Relaxed structures from a DFT study of the etch step (*Si)2SiF2 + HF(g) → (*Si)SiF3 + *SiH (HF breaking the Si-Si back bond; once the site has reacted with 1 HF) on Si(100)-(2×1), with one H on each dimer atom

They can include metastable forms and reference structures, such as a clean host or a free molecule. Learned potentials proposed many of the starting structures, and made any amorphous part.

A slab (F3H25Si56), relaxed in r2SCAN+rVV10 with the first 32 atoms held:
84
Lattice="10.8715 0 0 0 10.8715 0 0 0 25" pbc="T T F"
H 0.806 0.806 6.005
H 6.239 0.804 6
H 1.912 1.912 6.005
H 7.35 1.914 6
H 3.524 3.524 6.005
H 8.957 3.522 6
H 4.63 4.63 6.005
H 10.068 4.632 6
H 0.804 6.239 6
H 6.242 6.242 6.005
H 7.348 7.348 6.005
H 1.914 7.35 6
H 3.522 8.957 6
H 8.959 8.959 6.005
H 4.632 10.068 6
H 10.066 10.066 6.005
Si 0 0 6.928
Si 5.436 0 6.928
Si 2.718 2.718 6.928
Si 8.154 2.718 6.928
Si 0 5.436 6.928
Si 5.436 5.436 6.928
Si 2.718 8.154 6.928
Si 8.154 8.154 6.928
Si 4.077 1.359 8.287
Si 9.513 1.359 8.287
Si 1.359 4.077 8.287
Si 6.795 4.077 8.287
Si 4.077 6.795 8.287
Si 9.513 6.795 8.287
Si 1.359 9.513 8.287
Si 6.795 9.513 8.287
Si 8.13 0.024 9.643
Si 5.462 2.693 9.645
Si 10.87 2.732 9.643
Si 8.158 5.42 9.641
Si 2.692 5.464 9.644
Si 0.021 8.134 9.642
Si 5.419 8.156 9.646
Si 2.736 10.862 9.641
Si 4.078 4.081 10.914
Si 9.513 9.514 10.918
Si 1.386 1.376 10.957
Si 9.511 4.077 11.035
Si 6.77 6.767 10.963
Si 4.076 9.51 11.044
Si 6.794 1.355 11.087
Si 1.36 6.804 11.083
Si 0.006 0.002 12.238
Si 8.148 8.151 12.233
Si 2.77 2.745 12.285
Si 5.397 5.391 12.303
Si 8.18 2.732 12.447
Si 10.834 5.443 12.439
Si 2.717 8.193 12.464
Si 5.419 10.841 12.457
Si 9.583 1.287 13.711
Si 4.029 1.398 13.745
Si 1.361 3.995 13.686
Si 6.761 4.122 13.74
Si 4.148 6.786 13.733
Si 9.434 6.876 13.721
Si 6.864 9.432 13.719
Si 1.286 9.606 13.741
Si 0.49 2.207 14.946
Si 7.66 5.939 14.95
Si 10.354 8.673 14.936
Si 8.655 10.368 14.926
Si 2.209 0.521 14.969
Si 2.665 5.449 14.959
Si 5.962 7.651 14.974
Si 5.615 2.543 15.053
H 6.642 1.512 15.383
F 1.617 6.429 15.735
F 3.387 4.719 16.182
H 0.108 2.611 16.33
H 5.102 3.062 16.341
H 8.049 5.571 16.343
H 10.689 8.323 16.345
H 8.298 10.729 16.327
H 2.563 0.193 16.375
H 5.61 8.027 16.369
H 2.293 7.817 16.494
F 2.899 8.506 16.664

A slab (F3H25Si56), relaxed in r2SCAN+rVV10 with the first 32 atoms held:
84
Lattice="10.8715 0 0 0 10.8715 0 0 0 25" pbc="T T F"
H 0.806 0.806 6.005
H 6.239 0.804 6
H 1.912 1.912 6.005
H 7.35 1.914 6
H 3.524 3.524 6.005
H 8.957 3.522 6
H 4.63 4.63 6.005
H 10.068 4.632 6
H 0.804 6.239 6
H 6.242 6.242 6.005
H 7.348 7.348 6.005
H 1.914 7.35 6
H 3.522 8.957 6
H 8.959 8.959 6.005
H 4.632 10.068 6
H 10.066 10.066 6.005
Si 0 0 6.928
Si 5.436 0 6.928
Si 2.718 2.718 6.928
Si 8.154 2.718 6.928
Si 0 5.436 6.928
Si 5.436 5.436 6.928
Si 2.718 8.154 6.928
Si 8.154 8.154 6.928
Si 4.077 1.359 8.287
Si 9.513 1.359 8.287
Si 1.359 4.077 8.287
Si 6.795 4.077 8.287
Si 4.077 6.795 8.287
Si 9.513 6.795 8.287
Si 1.359 9.513 8.287
Si 6.795 9.513 8.287
Si 8.132 0.022 9.642
Si 5.46 2.692 9.644
Si 10.868 2.735 9.646
Si 8.162 5.42 9.64
Si 2.69 5.461 9.645
Si 0.022 8.13 9.642
Si 5.42 8.157 9.644
Si 2.733 10.868 9.643
Si 4.075 4.077 10.914
Si 9.511 9.509 10.917
Si 1.386 1.387 10.965
Si 9.514 4.081 11.042
Si 6.778 6.771 10.957
Si 4.073 9.511 11.038
Si 6.798 1.358 11.083
Si 1.352 6.793 11.086
Si 8.154 8.146 12.241
Si 0.007 10.87 12.23
Si 2.76 2.764 12.305
Si 5.411 5.385 12.283
Si 2.719 8.181 12.448
Si 5.424 10.843 12.445
Si 8.181 2.736 12.45
Si 10.828 5.437 12.464
Si 9.579 1.278 13.704
Si 4.038 1.396 13.731
Si 1.375 4.025 13.739
Si 6.76 4.126 13.74
Si 4.159 6.77 13.699
Si 9.426 6.873 13.747
Si 6.864 9.44 13.711
Si 1.273 9.578 13.723
Si 2.232 0.477 14.939
Si 0.518 2.165 14.916
Si 5.946 7.66 14.946
Si 8.654 10.365 14.925
Si 2.632 5.563 14.995
Si 7.638 5.946 14.965
Si 10.351 8.669 14.956
Si 5.564 2.591 15.059
H 6.567 1.59 15.528
F 1.664 6.702 15.571
H 2.578 0.119 16.345
H 0.137 2.481 16.34
H 4.952 3.197 16.264
F 3.261 4.895 16.301
H 5.549 8.043 16.333
H 8.285 10.747 16.319
H 7.971 5.59 16.37
H 10.683 8.35 16.369
H 10.697 4.075 16.593
F 10.572 4.999 16.563

A slab (F3H25Si56), relaxed in r2SCAN+rVV10 with the first 32 atoms held:
84
Lattice="10.8715 0 0 0 10.8715 0 0 0 25" pbc="T T F"
H 0.806 0.806 6.005
H 6.239 0.804 6
H 1.912 1.912 6.005
H 7.35 1.914 6
H 3.524 3.524 6.005
H 8.957 3.522 6
H 4.63 4.63 6.005
H 10.068 4.632 6
H 0.804 6.239 6
H 6.242 6.242 6.005
H 7.348 7.348 6.005
H 1.914 7.35 6
H 3.522 8.957 6
H 8.959 8.959 6.005
H 4.632 10.068 6
H 10.066 10.066 6.005
Si 0 0 6.928
Si 5.436 0 6.928
Si 2.718 2.718 6.928
Si 8.154 2.718 6.928
Si 0 5.436 6.928
Si 5.436 5.436 6.928
Si 2.718 8.154 6.928
Si 8.154 8.154 6.928
Si 4.077 1.359 8.287
Si 9.513 1.359 8.287
Si 1.359 4.077 8.287
Si 6.795 4.077 8.287
Si 4.077 6.795 8.287
Si 9.513 6.795 8.287
Si 1.359 9.513 8.287
Si 6.795 9.513 8.287
Si 8.129 0.023 9.642
Si -0.001 2.734 9.644
Si 5.46 2.692 9.646
Si 8.161 5.42 9.641
Si 2.692 5.46 9.645
Si 0.021 8.131 9.642
Si 5.419 8.159 9.644
Si 2.734 10.868 9.641
Si 4.072 4.073 10.919
Si 9.51 9.512 10.915
Si 1.386 1.382 10.962
Si 9.518 4.079 11.038
Si 6.773 6.769 10.957
Si 4.076 9.517 11.039
Si 6.794 1.356 11.087
Si 1.356 6.795 11.085
Si 0.002 0.003 12.228
Si 8.149 8.15 12.233
Si 2.764 2.747 12.307
Si 5.404 5.387 12.289
Si 8.187 2.731 12.443
Si 2.714 8.195 12.447
Si 10.839 5.434 12.46
Si 5.417 10.846 12.459
Si 9.59 1.289 13.707
Si 1.369 3.993 13.734
Si 6.767 4.123 13.728
Si 4.155 6.789 13.703
Si 9.433 6.879 13.728
Si 6.867 9.439 13.714
Si 1.277 9.599 13.723
Si 4.024 1.39 13.761
Si 7.654 5.939 14.949
Si 10.354 8.676 14.94
Si 8.658 10.372 14.92
Si 2.206 0.49 14.978
Si 0.487 2.186 14.978
Si 2.631 5.541 14.959
Si 5.958 7.656 14.956
Si 5.598 2.573 15.051
H 6.612 1.56 15.469
F 1.598 6.566 15.635
H 5.066 3.174 16.295
F 3.34 4.893 16.266
H 8.029 5.572 16.346
H 5.569 8.033 16.345
H 8.292 10.741 16.318
H 2.562 0.061 16.356
H 0.06 2.571 16.35
H 10.685 8.347 16.353
H 2.964 3.45 17.14
F 2.672 2.61 17.419
